Relaxed structures: amorphous In79Ga13Al8 oxide

A learned potential made each cell by melting and quenching, and DFT then relaxed it at 0 K.

A cell of the glass, with its volume free (Al3Ga5In32O60), relaxed in r2SCAN+rVV10:
100
Lattice="10.8546 0 0 0 10.8546 0 0 0 10.8546" pbc="T T T"
O 6.525 0.613 0.038
O 0.86 9.821 0.16
O 3.813 10.228 0.156
In 5.481 2.496 0.405
O 5.332 4.643 0.371
O 9.444 1.413 0.516
Ga 8.105 10.723 0.472
In 2.23 0.631 0.633
O 3.03 2.584 0.647
O 2.067 7.281 0.666
O 7.551 8.746 0.68
In 9.378 3.66 0.76
In 3.917 6.108 0.79
Ga 8.814 7.403 0.939
O 7.899 5.783 1.265
O 0.324 4.908 1.596
O 4.947 7.643 1.877
Al 6.405 8.595 2.022
In 1 8.812 2.008
O 0.963 1.662 2.244
In 1.93 3.588 2.273
O 10.01 7.8 2.295
O 5.797 2.137 2.361
O 8.269 10.616 2.418
O 8.839 3.04 2.65
O 3.609 4.896 2.571
In 9.81 1.196 2.67
O 2.557 10.372 2.672
O 5.759 9.826 3.137
Ga 7.516 5.888 3.181
In 3.813 8.849 3.198
O 7.407 7.751 3.274
O 1.971 7.551 3.392
O 0.057 10.319 3.372
In 0.056 6.113 3.491
In 6.813 0.77 3.6
Al 1.691 0.732 3.663
In 4.811 3.343 3.7
O 2.929 2.195 3.839
O 9.057 5.398 3.995
In 9.334 9.043 4.041
O 6.431 4.733 4.076
O 1.388 4.617 4.193
In 3.037 5.995 4.399
O 8.877 1.424 4.733
O 4.464 7.553 4.726
In 8.603 3.566 4.799
O 6.023 2.064 5.033
O 10.342 7.524 4.999
In 6.319 8.578 5.077
O 1.088 1.082 5.295
O 7.934 9.861 5.418
O 3.996 4.407 5.453
In 2.059 3.09 5.645
O 4.851 9.954 5.745
O 10.548 3.203 5.904
Ga 10.213 1.351 6.024
O 7.101 6.939 6.042
In 5.912 5.21 6.154
O 1.755 9.298 6.177
O 2.38 6.561 6.414
In 5.025 1.011 6.476
In 3.605 8.447 6.602
O 7.85 4.333 6.71
In 0.564 7.631 6.739
O 3.175 1.682 6.968
In 1.848 0.113 7.38
In 8.5 6.502 7.436
O 10.489 0.198 7.458
O 4.834 6.908 7.454
In 8.078 10.09 7.602
O 1.856 3.847 7.655
O 10.423 5.938 7.656
O 9.4 8.435 7.672
O 6.679 0.891 7.784
In 10.534 3.947 7.863
O 5.311 4.198 7.915
In 3.392 5.399 7.881
O 9.138 2.369 8.129
In 7.074 2.954 8.245
O 3.513 9.839 8.306
O 6.379 9.127 8.509
Al 5.781 7.516 8.834
O 1.3 7.855 8.813
O 7.153 6.427 9.174
In 2.843 2.864 9.314
O 1.488 1.189 9.388
In 10.233 1.228 9.449
O 4.712 1.942 9.395
In 5.223 10.694 9.45
In 10.439 8.806 9.5
O 8.988 10.314 9.673
O 2.743 5.046 9.891
O 10.711 3.939 9.988
O 4.539 7.402 10.035
In 2.829 8.663 10.03
O 7.593 3.551 10.281
O 9.911 7.02 10.411
Ga 6.887 5.236 10.549
In 0.822 5.824 10.487

A cell of the glass, with its volume free (Al3Ga6In31O60), relaxed in r2SCAN+rVV10:
100
Lattice="10.8446 0 0 0 10.8446 0 0 0 10.8446" pbc="T T T"
In 9.998 2.176 0.241
Ga 2.923 2.305 0.169
O 4.712 3.462 0.218
O 6.833 5.977 0.25
O 2.756 0.457 0.627
In 6.555 2.584 0.841
In 8.651 5.171 0.778
In 4.716 10.647 0.827
O 0.47 9.346 0.938
O 10.33 4.084 1.099
O 4.193 6.748 1.06
In 6.959 7.845 1.376
O 9.19 7.202 1.54
In 3.811 4.768 1.701
O 1.705 5.397 1.697
O 8.345 1.758 1.766
In 1.258 7.451 1.768
O 0.123 1.405 2.003
O 2.784 2.897 1.96
O 5.43 1.401 2.164
O 5.272 9.267 2.197
O 7.48 4.212 2.336
In 1.519 10.696 2.311
O 7.935 9.384 2.514
In 9.248 0.131 2.588
In 0.939 3.58 2.595
Ga 4.224 7.756 2.603
O 2.551 8.844 2.859
O 6.113 7.225 3.173
O 4.8 4.345 3.597
In 9.353 8.054 3.552
O 10.662 9.816 3.623
In 8.584 2.918 3.666
O 0.45 7.157 3.74
In 6.714 5.402 3.926
O 3.354 6.706 3.861
In 5.335 2.229 4.07
O 10.328 3.87 4.072
In 6.252 9.279 4.098
O 2.038 0.705 4.227
O 9.142 1.075 4.569
O 2.041 3.851 4.577
O 8.706 6.282 4.554
Ga 2.049 7.877 4.577
O 6.156 0.369 4.897
O 6.953 3.369 4.975
In 10.736 5.56 5.136
O 8.102 8.982 5.142
Al 2.257 2.249 5.179
In 3.528 5.182 5.242
O 4.525 8.802 5.348
In 0.205 0.067 5.417
O 3.935 1.864 5.619
In 3.516 10.586 5.686
O 6.259 6.264 5.84
O 1.766 6.401 5.916
O 1.661 9.227 5.863
In 7.9 0.126 6.045
O 1.135 1.756 6.423
In 7.968 7.378 6.476
In 6.621 4.471 6.844
O 4.434 4.494 6.913
O 10.043 6.641 6.91
O 9.729 10.46 6.954
O 8.652 3.871 7.368
In 1.071 7.686 7.445
In 4.757 8.387 7.509
O 6.824 8.923 7.595
O 4.237 10.486 7.64
O 7.297 0.993 7.872
Ga 9.586 5.304 8.24
O 7.718 6.119 8.231
In 5.065 1.377 8.288
In 1.135 2.435 8.395
O 0.473 4.505 8.365
O 2.887 7.946 8.384
O 6.151 3.209 8.481
Ga 8.136 2.581 8.613
Ga 10.32 10.705 8.693
O 1.244 0.326 8.937
O 0.05 8.798 8.864
O 9.872 1.798 8.97
O 3.344 2.375 9.029
In 4.377 4.317 9.005
O 5.096 6.809 9.055
In 7.277 10.167 9.263
Al 6.768 6.781 9.537
O 3.015 5.395 9.962
O 9.86 6.105 9.98
In 1.999 9.564 9.978
Al 3.541 7.168 10.137
O 5.953 0.679 10.225
O 7.431 8.311 10.231
O 9.153 10.36 10.161
O 8.117 3.24 10.388
In 0.982 5.112 10.412
O 1.219 2.891 10.479
O 3.965 9.001 10.483
O 1.703 7.386 10.595
In 9.795 8.278 10.578

A cell of the glass, with its volume free (Al3Ga5In32O60), relaxed in r2SCAN+rVV10:
100
Lattice="10.869 0 0 0 10.869 0 0 0 10.869" pbc="T T T"
In 0.626 1.634 0.049
O 7.851 2.687 0.021
In 6.023 9.948 0.03
In 9.081 4.582 0.148
O 7.68 8.357 0.098
O 9.849 0.192 0.38
O 4.922 4.309 0.449
Ga 3.347 0.718 0.528
Al 3.159 3.964 0.632
O 1.669 8.539 0.939
In 5.845 2.476 0.967
O 10.228 3.109 1.268
O 10.335 6.106 1.313
O 4.209 10.078 1.389
O 3.742 2.309 1.48
O 7.627 5.535 1.501
In 5.51 5.966 1.506
O 6.667 0.392 1.583
In 8.586 1.508 1.656
O 1.644 0.81 1.772
In 8.453 7.452 1.921
In 0.361 10.007 1.854
O 2.363 4.372 2.174
Ga 3.042 8.733 2.256
O 3.844 7.056 2.538
In 0.273 4.548 2.564
O 6.994 2.835 2.727
O 9.76 8.841 2.706
O 6.79 8.719 2.853
Ga 5.507 10.535 3.048
O 9.656 0.703 3.251
In 2.663 2.078 3.31
O 5.729 5.613 3.535
O 1.561 9.105 3.472
O 4.687 1.336 3.721
In 7.626 4.82 3.695
In 3.223 5.447 3.791
O 4.214 9.373 3.873
O 0.727 2.904 3.958
O 8.813 6.637 3.993
Al 6.256 1.99 4.136
In 8.381 9.871 4.094
O 9.161 3.579 4.217
O 1.028 5.748 4.188
In 5.428 7.679 4.221
O 6.9 0.36 4.329
Al 10.09 2.052 4.292
In 0.032 7.659 4.293
O 3.188 3.639 4.862
O 2.293 0.888 5.034
In 2.57 9.753 5.299
O 6.393 3.153 5.403
O 4.226 6.306 5.478
O 9.646 8.989 5.48
O 6.692 8.654 5.558
In 1.054 4.173 5.754
O 9.748 1.63 5.938
O 1.398 8.021 5.92
In 8.215 7.331 6.091
O 7.369 5.403 6.174
In 3.582 2.014 6.253
In 8.373 3.356 6.317
In 5.391 4.824 6.578
O 3.892 8.916 6.769
O 10.162 4.192 7.01
O 10.006 6.91 7.017
In 2.944 7.049 6.983
O 4.847 0.529 7.166
O 1.722 2.609 7.161
O 1.964 5.291 7.285
In 5.894 9.521 7.311
O 1.533 10.303 7.293
In 0.301 1.117 7.362
In 10.838 8.815 7.384
O 4.486 3.316 7.67
O 7.507 2.611 8.027
O 7.6 8.329 8.049
O 9.754 10.613 8.145
Ga 9.801 5.577 8.204
O 5.018 6.242 8.252
In 5.686 1.822 8.541
In 3.038 9.797 8.702
In 1.541 3.969 8.808
O 2.514 7.717 9.026
O 10.628 2.284 9.134
In 8.717 1.5 9.249
O 4.995 9.294 9.225
O 8.254 5.486 9.288
O 7.289 0.003 9.407
In 6.795 6.959 9.365
O 10.565 8.19 9.451
O 0.016 5.188 9.664
Ga 3.882 6.625 9.713
In 8.918 9.416 9.654
O 2.185 0.226 10.058
O 4.975 1.181 10.364
O 2.172 2.966 10.443
O 2.667 5.522 10.549
In 0.922 6.959 10.63
O 5.256 7.217 10.803

A cell of the glass, with its volume free (Al4Ga5In31O60), relaxed in r2SCAN+rVV10:
100
Lattice="10.9515 0 0 0 10.9515 0 0 0 10.9515" pbc="T T T"
O 8.961 3.6 0.032
O 2.942 6.034 0.043
O 4.944 9.687 0.228
O 3.808 1.483 0.715
In 1.008 1.734 0.744
In 3.907 7.929 0.685
O 10.938 8.63 0.675
O 9.967 0.885 0.764
O 6.886 1.629 0.769
Ga 1.752 4.847 1.03
In 7.345 3.995 1.289
O 8.114 6.023 1.326
O 0.183 5.88 1.363
O 7.768 9.458 1.633
In 9.797 10.033 1.71
O 1.869 0.268 2.08
In 0.998 7.702 2.239
Al 3.548 0.816 2.334
O 0.522 3.084 2.336
O 5.306 7.449 2.307
O 2.906 8.379 2.529
In 6.913 0.506 2.573
O 2.734 4.951 2.554
O 5.854 4.086 2.712
In 7.4 7.495 2.719
O 4.994 10.791 2.666
O 8.7 3.725 3.099
In 10.149 5.3 3.117
In 4.635 5.648 3.234
O 3.636 2.272 3.301
O 10.747 9.161 3.356
O 8.881 0.273 3.52
In 9.985 2.177 3.755
O 9.149 7.061 3.85
In 2.009 3.451 3.851
In 4.648 9.09 3.875
In 1.316 10.428 4.011
O 0.753 6.762 4.092
O 6.728 1.797 4.221
O 6.798 9.147 4.237
O 6.599 6.127 4.351
O 0.827 1.405 4.53
In 7.069 3.938 4.461
O 3.287 10.662 4.504
O 0.063 4.187 4.711
Al 10.536 7.981 4.944
In 4.737 1.92 4.964
O 3.554 5.63 4.991
Ga 8.127 10.219 4.98
In 2.266 7.156 5.563
O 1.108 8.909 5.609
In 7.968 6.928 5.73
O 2.779 3.022 5.819
O 9.218 8.954 5.772
O 9.695 2.248 5.898
O 3.993 8.384 5.95
O 5.672 3.568 6.094
O 8.303 4.725 6.13
Ga 10.214 4.862 6.275
O 10.155 6.699 6.307
O 4.943 0.578 6.408
In 0.917 2.231 6.468
In 3.237 10.342 6.568
In 3.902 4.601 6.747
O 7.891 10.925 6.719
O 1.59 0.459 7.349
Ga 8.875 1.474 7.253
O 7.136 7.921 7.368
O 0.257 3.93 7.518
O 2.564 6.443 7.594
In 7.002 4.095 7.709
In 6.128 0.395 8.025
O 5.484 5.636 7.964
In 8.759 9.19 7.994
In 4.091 7.801 8.193
O 7.551 2.215 8.34
O 4.439 9.842 8.311
O 10.095 1.242 8.636
O 3.325 3.97 8.649
O 10.725 9.499 8.597
Al 0.517 0.141 8.712
In 1.462 4.821 8.931
Ga 6.949 6.84 8.886
O 7.979 5.343 9.038
O 4.988 1.324 9.422
O 7.684 10.642 9.388
O 0.047 6.236 9.471
O 8.229 7.936 9.821
In 0.737 8.125 9.787
In 4.508 5.129 9.905
O 5.37 7.218 9.946
O 2.724 8.605 9.885
O 1.531 0.419 10.098
In 3.543 10.814 10.073
In 8.627 1.651 10.278
In 9.378 5.679 10.622
O 1.354 3.609 10.7
In 6.864 9.249 10.721
O 5.725 3.794 10.787
Al 5.292 2.091 10.948

A cell of the glass, with its volume free (Al3Ga5In32O60), relaxed in r2SCAN+rVV10:
100
Lattice="10.8837 0 0 0 10.8837 0 0 0 10.8837" pbc="T T T"
O 5.901 4.996 0.05
In 10.04 1.622 0.131
O 7.34 0.383 0.153
In 3.215 0.73 0.224
In 10.154 6.951 0.226
O 1.193 0.592 0.375
In 4.412 3.734 0.737
O 4.828 10.352 0.667
In 7.639 4.287 0.987
O 2.628 4.754 0.97
O 10.845 3.253 1.109
O 3.593 7.601 1.145
In 8.514 9.869 1.101
Ga 5.926 0.944 1.253
O 0.448 8.718 1.266
Ga 4.381 9.106 1.913
O 9.287 0.773 1.992
O 4.07 1.836 1.977
O 10.556 6.018 2.061
O 6.864 2.567 2.173
O 2.821 10.057 2.396
In 2.967 6.039 2.526
O 8.366 8.552 2.638
O 7.555 5.461 2.723
Al 1.378 9.057 2.712
O 6.606 0.111 2.836
O 4.727 4.829 2.817
In 0.074 4.046 2.988
Al 7.894 1.354 3.274
In 9.083 6.744 3.37
O 5.219 8.401 3.41
In 2.913 0.958 3.584
O 2.07 7.685 3.647
In 10.528 0.996 3.695
O 9.185 2.694 3.652
In 5.676 3.207 3.807
O 1.274 2.239 3.862
O 1.843 4.895 3.938
In 5.97 6.181 4.003
O 0.76 10.158 3.969
In 7.116 9.353 4.074
O 8.777 0.002 4.409
O 10.025 5.066 4.662
O 4.079 2.323 4.812
O 6.972 1.82 4.947
O 7.445 7.361 4.91
O 10.216 7.736 4.944
In 3.687 8.475 5.017
In 0.875 6.388 5.153
O 4.22 6.463 5.16
O 3.507 10.548 5.201
O 6.571 4.473 5.297
In 8.709 3.615 5.472
In 2.64 3.783 5.566
In 0.167 9.515 5.844
In 5.165 0.879 5.972
O 6.435 10.087 5.968
In 8.27 0.424 6.385
O 9.871 1.858 6.352
In 8.68 7.296 6.534
O 1.653 8.25 6.588
O 1.921 5.511 6.71
O 4.281 4.124 6.937
O 9.293 9.425 6.866
O 2.094 2.429 7.043
Al 6.223 4.172 7.093
O 4.256 8.463 7.127
In 4.055 6.25 7.314
O 8.047 3.948 7.409
O 0.854 10.826 7.45
Ga 0.447 1.763 7.529
O 9.998 6.066 7.482
O 5.955 2.416 7.665
In 2.702 9.878 7.686
O 4.317 0.334 7.934
O 5.982 5.685 8.002
In 5.937 9.363 8.024
O 7.525 7.935 8.151
In 3.867 2.478 8.258
In 0.986 6.746 8.259
O 7.528 10.876 8.319
In 9.431 4.427 8.894
In 9.019 9.257 8.956
O 10.848 2.702 9.086
O 2.933 6.637 9.081
In 6.997 1.698 9.419
O 0.074 8.268 9.449
O 0.277 5.479 9.832
In 6.76 6.625 9.755
O 5.368 8.215 9.752
O 2.588 9.535 9.84
O 2.916 2.661 10.061
Ga 3.607 7.928 10.193
O 8.426 2.935 10.327
O 9.921 10.568 10.27
O 8.527 5.619 10.415
In 1.304 3.869 10.536
O 5.3 2.041 10.598
Ga 0.767 9.74 10.579
O 8.428 8.203 10.723

A cell of the glass, with its volume free (Al3Ga5In32O60), relaxed in r2SCAN+rVV10:
100
Lattice="10.8478 0 0 0 10.8478 0 0 0 10.8478" pbc="T T T"
O 3.76 4.286 0.042
O 2.082 9.183 0.156
O 9.304 6.727 0.263
O 5.599 2.122 0.367
O 1.343 6.355 0.375
O 9.094 2.585 0.45
O 0.219 0.611 0.571
O 7.109 4.512 0.826
O 7.234 8.223 0.943
O 4.8 10.274 0.986
O 4.117 7.004 1.107
In 6.096 6.431 1.29
In 0.245 2.617 1.432
O 8.044 0.408 1.475
O 10.2 8.937 1.496
In 7.302 2.512 1.67
O 2.456 2.613 1.728
O 10.257 4.558 1.882
In 3.332 8.849 1.904
In 4.232 1.356 2.046
Ga 8.853 7.753 2.059
In 6.567 9.828 2.138
In 0.87 5.996 2.342
In 9.812 10.674 2.679
O 5.395 2.98 2.859
O 7.456 6.468 2.905
O 3.145 10.702 3.118
O 1.995 7.751 3.221
O 0.053 1.652 3.295
O 5.129 8.596 3.305
O 8.233 9.092 3.296
O 5.859 0.548 3.38
O 10.196 7.023 3.431
O 8.092 3.193 3.499
O 2.116 5.002 3.694
In 8.905 5.138 3.691
In 3.978 3.999 3.841
O 4.595 6.059 4.02
O 0.356 9.945 4.146
In 1.676 0.717 4.335
O 8.573 0.701 4.429
Al 0.41 8.206 4.428
Ga 2.851 6.578 4.549
In 6.644 2.143 4.693
In 4.742 10.124 4.688
In 6.292 7.004 4.756
O 2.768 2.47 4.864
O 10.382 4.36 4.869
In 9.692 2.369 4.994
In 8.366 9.645 5.254
O 8.097 6.001 5.524
O 5.141 3.481 5.618
O 1.384 7.25 5.584
In 1.41 4.037 5.666
O 6.355 8.886 5.776
O 10.019 8.495 5.92
O 2.986 10.735 5.899
O 5.732 0.753 6.051
O 3.06 5.357 6.159
O 8.02 2.956 6.255
O 0.467 2.259 6.448
In 3.949 1.762 6.654
Al 4.459 4.496 6.934
O 5.587 5.907 6.941
In 9.942 6.618 6.869
O 8.453 10.529 7.111
In 7.495 4.932 7.293
O 3.516 8.256 7.297
O 0.52 5.097 7.424
In 6.424 10.22 7.546
In 1.982 6.724 7.588
Ga 2.905 9.929 7.607
O 3.46 3.325 7.861
In 10.308 9.865 7.863
In 7.997 2.083 8.114
O 8.321 6.702 8.132
O 4.378 0.081 8.183
O 6.237 3.502 8.258
In 0.134 3.105 8.394
In 5.049 7.27 8.447
O 0.35 7.824 8.417
O 1.403 10.498 8.518
O 9.9 1.25 8.686
O 9.006 3.978 8.78
O 3.36 6.184 9.007
O 6.164 8.873 9.069
O 7.083 0.646 9.288
O 9.401 9.369 9.713
In 7.877 7.823 9.807
O 6.124 6.193 9.959
In 5.119 0.427 10.076
In 5.686 4.035 10.144
O 1.034 3.306 10.269
Ga 1.667 0.029 10.405
O 3.071 1.247 10.363
In 9.08 0.498 10.493
In 0.216 8.092 10.599
Al 2.663 2.919 10.815
In 9.109 4.667 10.822
Ga 3.088 6.022 10.791
